Relaxed point defects in KHgSbS3 (P21/c)

Each is one defect in a periodic cell, named by the atoms that it adds and removes. Nearby atoms may have rearranged, and its site needn't be the most stable one. Unless it was free, the lattice is the bulk crystal's, which may come from another functional.

Hg in place of one K atom (Hg13K11S36Sb12, charge +1), loosely relaxed in r2SCAN+rVV10:
72
Lattice="0 -11.0048 0 -9.7239 0 8.259 -11.8984 0 -8.1216" pbc="T T T"
S -13.551 -2.428 -6.34
Sb -12.954 -0.009 -6.197
Sb -12.063 -5.537 -5.885
S -11.511 -7.961 -5.729
S -7.827 -10.19 -5.155
K -9.158 -2.637 -5.031
S -14.947 -10.367 -4.903
S -15.105 -6.166 -4.354
S -7.935 -6.028 -4.364
Hg -6.544 -8.096 -4.341
Hg -13.684 -8.247 -4.243
Hg -12.577 -2.735 -3.846
S -11.221 -4.843 -3.689
S -11.361 -0.658 -3.065
K -17.163 -8.4 -2.999
K -9.936 -8.436 -3.04
S -14.764 -3.094 -2.296
S -7.56 -3.034 -2.306
Sb -14.224 -5.538 -2.153
Sb -7.035 -5.474 -2.166
Sb -13.418 -10.994 -1.857
Sb -6.232 -10.941 -1.938
S -5.71 -8.519 -1.806
S -12.896 -8.576 -1.697
S -19.729 -8.654 -1.009
K -3.214 -2.886 -0.981
S -1.73 -6.146 -0.868
K -10.409 -2.97 -0.87
S -16.211 -6.075 -0.799
S -9.015 -6.088 -0.802
K -17.649 -3.1 -0.836
S -16.207 -10.417 -0.3
S -1.872 -10.351 -0.303
S -9.114 -10.339 -0.187
Hg -7.818 -8.186 -0.102
Hg -0.557 -8.216 -0.067
Hg -15.109 -8.159 -0.04
Hg -13.843 -2.842 0.119
Hg -6.601 -2.734 0.136
S -5.342 -0.547 0.251
Hg -21.227 -2.938 0.365
S -19.717 -0.917 0.459
S -12.682 -0.592 0.465
K -11.287 -8.019 0.92
S -5.389 -4.8 0.913
K -4.011 -8.027 0.951
S -19.837 -4.929 0.99
S -12.598 -4.853 0.976
Hg -18.62 -9.387 1.071
S -8.724 -2.383 1.831
Sb -15.265 -10.999 1.899
S -15.942 -2.38 1.851
Sb -8.128 -10.983 1.964
Sb -7.378 -5.396 2.242
Sb -14.609 -5.445 2.289
S -14.089 -7.894 2.426
S -6.869 -7.849 2.39
K -4.515 -2.461 3.139
K -11.682 -2.518 3.179
S -10.095 -10.376 3.404
Hg -9.16 -8.143 3.635
S -10.4 -6.063 3.876
Hg -15.126 -2.746 4.372
Hg -7.87 -2.695 4.366
S -13.758 -4.84 4.519
S -6.515 -4.821 4.464
S -13.965 -0.566 4.991
S -6.629 -0.592 5.066
K -12.469 -8.462 5.188
S -10.017 -3.089 5.914
Sb -9.449 -5.521 6.098
Sb -8.585 -10.979 6.435

Hg in place of one Sb atom (Hg13K12S36Sb11, charge -1), relaxed in r2SCAN+rVV10:
72
Lattice="0 -11.0048 0 -9.7239 0 8.259 -11.8984 0 -8.1216" pbc="T T T"
S -13.491 -2.417 -6.357
Sb -12.939 -10.988 -6.177
Sb -12.169 -5.505 -5.891
S -11.591 -7.923 -5.77
K -9.2 -2.663 -4.958
S -14.933 -10.352 -4.876
S -7.937 -10.347 -4.599
Hg -6.406 -8.401 -4.356
S -7.748 -6.178 -4.392
S -15.016 -6.142 -4.239
Hg -13.709 -8.285 -4.044
Hg -12.628 -2.765 -3.782
S -11.245 -4.901 -3.708
S -11.309 -0.704 -3.181
K -9.909 -8.295 -3.079
K -17.145 -8.248 -2.984
S -7.477 -3.096 -2.319
Sb -6.858 -5.507 -2.215
S -14.727 -3.099 -2.21
Sb -14.168 -5.524 -1.982
Sb -6.1 -0.015 -1.854
Sb -13.293 -0.031 -1.805
S -5.551 -8.59 -1.701
S -12.74 -8.606 -1.64
K -3.256 -2.991 -1.008
S -1.793 -6.164 -0.882
K -17.682 -3.197 -0.9
K -10.447 -3.007 -0.907
S -8.864 -6.111 -0.839
S -16.222 -10.291 -0.705
S -16.135 -6.179 -0.667
S -1.889 -10.359 -0.286
S -9.09 -10.354 -0.242
Hg -7.699 -8.256 -0.201
Hg -0.528 -8.243 -0.138
Hg -6.621 -2.78 0.135
Hg -14.921 -8.406 0.184
Hg -21.122 -2.78 0.297
Hg -14.017 -2.573 0.41
S -5.264 -0.673 0.383
S -12.44 -0.64 0.41
S -19.698 -0.682 0.462
S -5.381 -4.857 0.946
S -12.656 -4.776 0.946
K -3.929 -8 1.02
S -19.905 -4.875 1.013
K -11.106 -7.933 1.054
K -18.427 -7.846 1.112
Hg -16.804 -0.008 1.508
S -16.158 -2.607 1.785
S -8.76 -2.415 1.792
Sb -8.199 -10.988 1.95
Sb -7.403 -5.499 2.201
Sb -14.623 -5.447 2.285
S -6.858 -7.926 2.373
S -13.987 -7.915 2.491
K -4.468 -2.514 3.184
K -11.675 -2.442 3.165
S -10.184 -10.366 3.304
S -10.382 -6.175 3.854
Hg -8.965 -8.253 4.003
Hg -15.131 -2.521 4.086
Hg -7.91 -2.746 4.293
S -6.58 -4.889 4.447
S -13.782 -4.716 4.477
S -6.66 -0.681 5.049
S -13.832 -0.617 5.077
K -12.381 -8.603 5.18
S -10.06 -3.087 5.907
Sb -9.527 -5.523 6.06
Sb -8.637 -0.023 6.362
S -8.109 -8.593 6.525

Sb in place of one S atom (Hg12K12S35Sb13, charge -1), relaxed in r2SCAN+rVV10:
72
Lattice="0 -11.0048 0 -9.7239 0 8.259 -11.8984 0 -8.1216" pbc="T T T"
S -13.574 -2.469 -6.416
Sb -13.121 -10.994 -6.286
Sb -11.963 -5.505 -5.898
Sb -11.232 -8.209 -5.667
K -9.208 -2.409 -5.051
S -7.704 -10.372 -4.967
S -15.069 -10.387 -4.888
Hg -13.586 -8.26 -4.308
S -15.198 -6.264 -4.286
S -7.894 -6.155 -4.311
Hg -6.549 -8.265 -4.235
Hg -12.662 -2.678 -3.952
S -11.197 -4.704 -3.696
S -11.38 -0.602 -3.169
K -17.07 -8.647 -2.991
K -9.772 -8.619 -2.74
S -14.785 -3.112 -2.316
S -7.561 -3.09 -2.308
Sb -14.2 -5.551 -2.185
Sb -6.983 -5.514 -2.127
Sb -6.185 -0.013 -1.863
Sb -13.356 -10.996 -1.838
S -5.621 -8.589 -1.712
S -12.791 -8.588 -1.601
S -1.877 -6.235 -0.985
K -3.289 -3.038 -0.967
K -10.472 -2.996 -0.941
K -17.682 -2.947 -0.872
S -16.123 -6.136 -0.747
S -8.936 -6.144 -0.745
S -2.006 -10.357 -0.406
S -16.29 -10.344 -0.214
S -9.077 -10.336 -0.203
Hg -14.85 -8.241 -0.054
Hg -7.661 -8.238 0.007
Hg -0.527 -8.221 0.007
Hg -13.895 -2.811 0.133
Hg -6.7 -2.751 0.201
Hg -21.146 -2.724 0.273
S -5.327 -0.646 0.345
S -12.518 -0.71 0.375
S -19.767 -0.603 0.427
K -18.169 -7.874 0.881
S -5.422 -4.82 0.934
K -3.928 -7.933 1.005
S -12.645 -4.868 0.959
S -19.782 -4.741 0.967
K -11.165 -7.949 1.084
S -16.007 -2.421 1.824
S -8.828 -2.425 1.81
Sb -15.422 -11.003 1.986
Sb -8.245 -0.004 2.014
Sb -14.626 -5.492 2.289
Sb -7.393 -5.463 2.286
S -6.804 -7.894 2.447
S -14.078 -7.921 2.482
K -4.548 -2.427 3.144
K -11.75 -2.489 3.152
S -10.261 -10.337 3.271
S -10.366 -6.147 3.793
Hg -8.982 -8.249 4.005
Hg -15.156 -2.74 4.329
Hg -7.999 -2.773 4.365
S -13.773 -4.839 4.501
S -6.537 -4.821 4.489
S -6.746 -0.664 5.016
S -13.92 -0.652 5.07
K -12.424 -8.588 5.164
S -10.145 -3.098 5.885
Sb -9.596 -5.541 6.056
Sb -8.736 -10.978 6.349
S -8.111 -8.573 6.436

Sb in place of one K atom (Hg12K11S36Sb13, charge +2), loosely relaxed in r2SCAN+rVV10:
72
Lattice="0 -11.0048 0 -9.7239 0 8.259 -11.8984 0 -8.1216" pbc="T T T"
S -13.489 -2.376 -6.368
Sb -12.92 -10.955 -6.209
Sb -11.992 -5.526 -5.853
S -11.445 -7.958 -5.744
S -7.802 -10.393 -5.037
K -9.177 -2.551 -5.011
S -14.905 -10.351 -4.885
S -15.051 -6.128 -4.397
S -7.976 -6.108 -4.371
Hg -13.655 -8.214 -4.284
Hg -6.59 -8.157 -4.32
Hg -12.59 -2.754 -3.836
S -11.192 -4.831 -3.643
K -17.092 -8.414 -3.056
K -9.972 -8.463 -2.987
S -11.455 -0.64 -3.004
S -14.775 -3.082 -2.305
S -7.606 -3.091 -2.298
Sb -14.238 -5.53 -2.165
Sb -7.086 -5.54 -2.154
Sb -6.284 -10.983 -1.942
Sb -13.494 -10.969 -1.849
S -5.734 -8.575 -1.816
S -12.93 -8.57 -1.649
K -3.227 -2.956 -1.021
S -16.243 -6.113 -0.85
K -17.658 -3.085 -0.854
S -9.05 -6.149 -0.795
S -1.676 -6.085 -0.841
K -10.443 -3.025 -0.849
S -1.826 -10.31 -0.312
S -16.359 -10.351 -0.18
S -9.166 -10.383 -0.169
Hg -7.828 -8.243 -0.087
Hg -0.464 -8.185 -0.13
Hg -15.001 -8.096 -0.015
Hg -13.861 -2.877 0.121
Hg -6.621 -2.762 0.159
S -5.288 -0.62 0.179
Hg -21.357 -3.058 0.262
S -19.629 -0.591 0.504
S -12.809 -0.566 0.51
K -3.972 -7.991 0.909
S -5.397 -4.848 0.865
Sb -18.416 -9.548 1.016
S -12.634 -4.892 0.968
K -11.222 -8.038 1.066
S -19.757 -4.777 1.057
S -8.753 -2.424 1.813
S -15.931 -2.404 1.858
Sb -8.18 -0.012 1.984
Sb -15.16 -0.074 2.069
Sb -7.377 -5.48 2.202
Sb -14.637 -5.477 2.299
S -6.836 -7.92 2.351
S -14.127 -7.945 2.45
K -4.472 -2.53 3.087
K -11.691 -2.588 3.173
S -10.106 -10.439 3.466
S -10.368 -6.146 3.838
Hg -8.965 -8.215 3.907
Hg -7.799 -2.751 4.263
S -6.503 -4.881 4.423
Hg -15.212 -2.855 4.435
S -13.753 -4.882 4.514
S -14.077 -0.574 4.818
S -6.647 -0.645 5.06
K -12.44 -8.426 5.196
S -10 -3.054 5.885
Sb -9.439 -5.517 6.017
Sb -8.694 -10.998 6.234
S -8.077 -8.615 6.485

Sb in place of one Hg atom (Hg11K12S36Sb13, charge +3), loosely relaxed in r2SCAN+rVV10:
72
Lattice="0 -11.0048 0 -9.7239 0 8.259 -11.8984 0 -8.1216" pbc="T T T"
S -13.43 -2.426 -6.354
Sb -12.895 -11.002 -6.209
Sb -12.096 -5.497 -5.903
S -11.563 -7.932 -5.792
K -9.168 -2.545 -5.021
S -7.689 -10.452 -4.891
S -14.893 -10.366 -4.922
Hg -6.753 -8.239 -4.512
S -15.064 -6.161 -4.254
S -7.848 -6.05 -4.336
Hg -13.698 -8.276 -4.135
Hg -12.552 -2.748 -3.859
S -11.215 -4.88 -3.694
K -9.995 -8.627 -3.15
S -11.322 -0.653 -3.12
K -17.13 -8.475 -3.001
Sb -6.584 -5.428 -2.351
S -7.444 -3.104 -2.289
S -14.702 -3.073 -2.243
Sb -14.144 -5.499 -2.085
Sb -6.214 -0.114 -1.793
Sb -13.328 -0.012 -1.832
S -12.794 -8.581 -1.658
S -5.773 -8.562 -1.545
S -1.821 -6.165 -0.895
K -17.607 -3.077 -0.882
K -10.402 -2.984 -0.914
K -3.206 -2.964 -0.9
S -8.905 -6.391 -0.751
S -16.117 -6.088 -0.675
S -1.821 -10.408 -0.348
S -9.079 -10.119 -0.258
S -16.338 -10.359 -0.244
Hg -14.955 -8.27 -0.154
Sb -7.703 -8.262 -0.091
Hg -0.569 -8.228 -0.111
Hg -6.616 -2.76 0.218
Hg -13.775 -2.74 0.194
S -19.627 -0.676 0.269
Hg -21.011 -2.772 0.358
S -12.467 -0.604 0.4
S -5.31 -0.618 0.422
K -18.473 -8.088 0.94
S -5.407 -4.883 0.871
S -19.843 -4.908 0.986
K -11.319 -7.892 1.086
K -3.836 -7.933 1.082
S -12.652 -4.807 1.13
S -15.989 -2.391 1.808
S -8.727 -2.406 1.84
Sb -15.424 -10.969 1.934
S -6.924 -7.94 2.198
Sb -14.761 -5.459 2.187
Sb -7.431 -5.385 2.179
Sb -8.065 -0.07 2.333
S -14.189 -7.869 2.454
K -4.42 -2.549 3.159
K -11.669 -2.415 3.203
S -10.234 -10.43 3.274
S -10.36 -6.062 3.815
Hg -9.352 -8.267 4.087
Hg -15.078 -2.535 4.199
S -6.49 -4.966 4.388
Hg -7.964 -2.941 4.466
S -14.031 -4.853 4.597
S -6.894 -0.621 4.729
K -12.595 -8.403 5.197
S -13.889 -0.549 5.185
S -10.08 -3.102 5.933
Sb -9.538 -5.533 6.104
Sb -8.863 -0.033 6.341
S -8.202 -8.635 6.405

Sb in place of one Hg atom (Hg11K12S36Sb13, charge +1), loosely relaxed in r2SCAN+rVV10:
72
Lattice="0 -11.0048 0 -9.7239 0 8.259 -11.8984 0 -8.1216" pbc="T T T"
S -13.513 -2.409 -6.352
Sb -12.966 -10.982 -6.197
Sb -12.1 -5.483 -5.873
S -11.542 -7.911 -5.732
S -7.794 -10.427 -5.094
K -9.175 -2.548 -5.029
S -14.943 -10.348 -4.853
S -7.851 -6.154 -4.399
S -15.081 -6.174 -4.3
Hg -13.67 -8.266 -4.118
Hg -12.602 -2.748 -3.868
S -11.221 -4.845 -3.67
S -11.331 -0.66 -3.156
K -9.858 -8.701 -3.103
K -17.117 -8.549 -2.922
Sb -6.771 -5.599 -2.293
S -7.497 -3.238 -2.296
S -14.753 -3.084 -2.272
S -5.622 -8.73 -2.116
Sb -14.199 -5.517 -2.11
Sb -6.207 -0.143 -2.051
Sb -13.325 -0.014 -1.836
S -12.747 -8.593 -1.664
K -17.671 -2.97 -0.905
K -3.28 -3.012 -0.936
K -10.412 -2.931 -0.925
S -8.729 -6.531 -0.812
S -16.17 -6.164 -0.762
S -1.852 -6.117 -0.811
S -16.294 -10.395 -0.314
S -1.951 -10.312 -0.271
S -8.928 -9.972 -0.139
Hg -14.915 -8.285 -0.119
Hg -0.579 -8.193 -0.069
Sb -7.198 -8.244 0.041
Hg -13.826 -2.761 0.181
Hg -6.626 -2.776 0.206
S -5.378 -0.592 0.233
Hg -21.091 -2.754 0.325
S -19.73 -0.64 0.433
S -12.47 -0.648 0.384
K -18.409 -7.984 1.015
S -19.863 -4.855 1.011
S -5.532 -4.922 0.974
S -12.595 -4.83 0.979
K -3.907 -7.943 1.116
K -11.143 -7.805 1.063
S -16.026 -2.477 1.759
S -8.778 -2.29 1.794
Sb -15.481 -0.042 1.905
Sb -8.172 -10.924 2.155
Sb -14.622 -5.536 2.197
S -14.04 -7.956 2.355
Sb -7.532 -5.399 2.377
S -7.024 -7.801 2.76
K -11.701 -2.472 3.177
K -4.51 -2.49 3.151
S -10.261 -10.344 3.281
Hg -16.287 -8.307 3.741
S -10.501 -6.078 3.906
Hg -9.199 -8.213 4.145
Hg -15.137 -2.813 4.19
Hg -8.02 -2.676 4.393
S -13.848 -4.956 4.485
S -6.586 -4.725 4.517
S -13.898 -0.773 5.003
S -6.81 -0.535 4.983
K -12.439 -8.506 5.161
S -10.144 -3.031 5.943
Sb -9.604 -5.466 6.113
Sb -8.782 -10.969 6.408
S -8.212 -8.55 6.567
